Relaxed structures from a DFT study of the aqueous oxidation of the Si-H bond of Si(SiH3)(CH3)(OH)-H (a cluster model of silicon with carbon) by HO2⁻; 3 further explicit waters, multistep oxidation

They can include metastable forms and fragments. Learned potentials proposed many of the starting structures.

The reactants' complex (1 C, 15 H, 6 O and 2 Si atoms, charge -1, singlet), relaxed in B3LYP-D4 in a continuum of water:
24
pbc="F F F"
C -1.778 -2.078 -0.408
Si -0.184 -1.235 -0.922
O 0.694 -0.711 0.34
Si -0.699 0.559 -2.376
H 0.595 -2.222 -1.744
O -0.569 0.34 2.323
O -1.524 1.191 1.647
O 2.312 -2.38 1.611
O 0.124 3.169 0.826
O 2.106 1.478 0.102
H -2.433 -1.383 0.142
H -1.565 -2.941 0.245
H -2.327 -2.443 -1.292
H -0.082 -0.11 1.543
H 0.527 1.252 -2.872
H -1.45 0.108 -3.585
H -1.539 1.6 -1.716
H -0.965 1.971 1.376
H 1.682 -1.764 1.132
H 1.748 -2.896 2.205
H 0.458 3.713 1.554
H 0.898 2.611 0.542
H 1.595 0.606 0.153
H 2.373 1.565 -0.825

The products' complex (1 C, 15 H, 6 O and 2 Si atoms, charge -1, singlet), relaxed in B3LYP-D4 in a continuum of water:
24
pbc="F F F"
C 0.816 2.742 1.547
Si 0.392 1.235 0.525
O -0.284 0.039 1.36
Si -1.035 1.901 -1.255
H 1.867 -0.132 -0.548
O 1.847 0.786 -0.182
O 1.81 -1.881 -0.945
O 1.113 -2.146 1.728
O -0.724 -2.134 -2.072
O -2.104 -1.348 0.133
H -0.094 3.184 1.986
H 1.496 2.468 2.373
H 1.31 3.515 0.936
H 0.563 -1.3 1.632
H -1.167 0.856 -2.314
H -0.541 3.128 -1.953
H -2.426 2.218 -0.81
H 0.943 -1.989 -1.403
H 0.47 -2.849 1.9
H 1.612 -2.117 -0.007
H -0.858 -1.416 -2.709
H -1.263 -1.866 -1.28
H -2.336 -2.088 0.713
H -1.408 -0.808 0.644

An intermediate (1 C, 15 H, 6 O and 2 Si atoms, charge -1, singlet), relaxed in B3LYP-D4 in a continuum of water:
24
pbc="F F F"
C 0.717 2.581 1.06
Si 0.118 0.985 0.254
O -1.644 1.223 0.636
Si 0.208 -0.969 1.591
H -0.272 0.944 -1.189
O 1.793 0.583 -0.587
O 2.934 0.453 0.31
O 1.445 -1.746 -1.875
O -1.31 -2.333 -2.057
O -3.065 -0.649 -0.634
H 0.428 3.435 0.423
H 0.234 2.729 2.039
H 1.807 2.612 1.2
H -1.853 1.357 1.573
H -0.797 -1.979 1.149
H -0.13 -0.667 3.016
H 1.516 -1.696 1.629
H 2.902 -0.484 0.576
H 1.618 -0.864 -1.442
H 1.789 -1.656 -2.775
H -0.375 -2.053 -1.949
H -1.851 -1.694 -1.542
H -3.63 -0.181 -1.267
H -2.581 0.071 -0.138
